Relaxed structures from a DFT study of a vacancy of Al next to interstitial H in AlN (P63mc)

They can include metastable forms, forms that only their symmetry keeps from distorting, and reference structures, such as a clean host or a free molecule. Many lattices were held, and may come from another functional. Learned potentials proposed many of the starting structures, and made any amorphous part.

A supercell with the defect (79 Al, 1 H and 80 N atoms, charge -1, net moment 1 μB), relaxed in HSE06:
160
Lattice="-12.4285 0 0 6.2142 -5.3817 9.9579 -1.5536 13.4542 0" pbc="T T T"
Al -12.456 1.793 0.003
Al -9.293 1.794 0.003
Al -12.428 7.181 0
Al -9.321 7.169 0.001
Al -3.109 7.169 -0.001
Al -6.214 12.561 0.004
N -7.748 -0.89 1.91
N -4.661 -0.89 1.909
N -1.573 -0.889 1.91
N -9.315 1.8 1.901
N -6.213 1.797 1.901
N -3.109 1.798 1.902
N -0.006 1.801 1.902
N -10.875 4.48 1.901
N -7.764 4.483 1.896
N -4.662 4.482 1.897
N -1.556 4.483 1.899
N -9.319 7.162 1.901
N -6.214 7.173 1.896
N -3.11 7.164 1.9
N 0 7.166 1.903
N -10.871 9.846 1.907
N -1.557 9.846 1.907
N -7.767 9.865 1.903
N -4.662 9.866 1.903
N -10.875 -0.89 2.154
Al -7.762 0.895 2.492
Al -4.661 0.9 2.493
Al -1.559 0.895 2.492
Al -10.874 0.952 2.504
Al -9.315 3.596 2.492
Al -6.213 3.588 2.491
Al -3.109 3.59 2.492
Al -0.004 3.596 2.494
Al -10.875 6.277 2.491
Al -7.764 6.277 2.49
Al -4.663 6.276 2.49
Al -1.555 6.278 2.491
Al -9.319 8.96 2.482
Al -6.214 8.967 2.487
Al -3.109 8.96 2.482
Al 0 8.966 2.485
Al -10.832 11.634 2.458
Al -1.596 11.634 2.458
Al -7.761 11.661 2.487
Al -4.667 11.661 2.487
N -9.313 -1.798 4.384
N -6.211 -1.793 4.391
N -3.11 -1.793 4.391
N -0.009 -1.797 4.384
N -7.767 0.902 4.394
N -4.661 0.901 4.394
N -1.555 0.903 4.395
N 1.554 0.912 4.403
N -9.32 3.592 4.39
N -6.214 3.59 4.387
N -3.108 3.591 4.39
N -0.001 3.593 4.394
N -7.765 6.277 4.383
N -4.663 6.277 4.383
N -1.555 6.278 4.389
N 1.554 6.277 4.39
N -9.319 8.965 4.384
N -6.214 8.966 4.39
N -3.11 8.966 4.384
N 0 8.965 4.39
Al -7.766 -0.896 4.974
Al -4.661 -0.896 4.98
Al -1.556 -0.896 4.974
Al 1.554 -0.901 4.958
Al -9.314 1.803 4.989
Al -6.213 1.8 4.985
Al -3.11 1.8 4.985
Al -0.006 1.801 4.989
Al -7.764 4.491 4.991
Al -4.663 4.49 4.991
Al -1.558 4.489 4.989
Al 1.556 4.488 4.989
Al -9.316 7.172 4.986
Al -6.214 7.167 4.994
Al -3.113 7.172 4.986
Al 0 7.173 4.983
Al -7.769 9.863 4.973
Al -4.659 9.864 4.973
Al -1.556 9.86 4.971
Al 1.555 9.86 4.972
N -6.217 -3.585 6.872
N -3.105 -3.585 6.872
N 0 -3.587 6.874
N 3.107 -3.587 6.874
N -7.768 -0.895 6.877
N -4.66 -0.896 6.881
N -1.554 -0.895 6.877
N 1.554 -0.896 6.867
N -6.214 1.793 6.882
N -3.108 1.796 6.882
N -0.001 1.798 6.885
N 3.108 1.797 6.884
N -7.764 4.483 6.876
N -4.665 4.483 6.876
N -1.556 4.486 6.887
N 1.556 4.486 6.886
N -9.322 7.18 6.872
N -6.214 7.175 6.88
N -3.107 7.18 6.872
N 0 7.174 6.879
Al -6.214 8.96 7.438
Al -6.216 -1.795 7.465
Al -3.106 -1.796 7.464
Al 0.002 -1.795 7.46
Al 3.106 -1.794 7.461
Al -7.766 0.9 7.471
Al -4.661 0.9 7.472
Al -1.556 0.9 7.47
Al 1.555 0.898 7.466
Al -6.214 3.597 7.48
Al -3.117 3.598 7.486
Al 0 3.596 7.478
Al 3.117 3.599 7.487
Al -7.759 6.284 7.545
Al -4.669 6.284 7.545
Al -1.562 6.285 7.483
Al 1.562 6.285 7.483
Al -3.107 8.963 7.467
Al 0 8.967 7.465
Al 3.107 8.963 7.467
N -4.66 -4.402 9.342
N -1.543 -4.48 9.369
N 1.554 -4.477 9.368
N 4.649 -4.479 9.369
N -6.216 -1.796 9.368
N -3.105 -1.796 9.367
N 0.002 -1.795 9.363
N 3.106 -1.792 9.364
N -4.661 0.888 9.371
N -1.551 0.889 9.368
N 1.55 0.889 9.366
N 4.662 0.891 9.37
N -6.214 3.578 9.374
N -3.099 3.561 9.38
N 0 3.588 9.374
N 3.099 3.562 9.38
N -4.536 6.222 9.362
N 4.535 6.222 9.362
N -1.527 6.286 9.378
N 1.527 6.286 9.377
H -6.213 8.054 9.611
Al -4.665 4.519 9.948
Al 4.665 4.519 9.948
Al 0.003 -3.589 9.955
Al 3.104 -3.588 9.956
Al -4.661 -0.902 9.956
Al -1.55 -0.899 9.953
Al 1.552 -0.899 9.954
Al 4.659 -0.898 9.955
Al 0 1.795 9.954
Al -1.562 4.491 9.953
Al 1.562 4.491 9.953
Al -3.119 7.157 9.951
Al 3.118 7.157 9.951
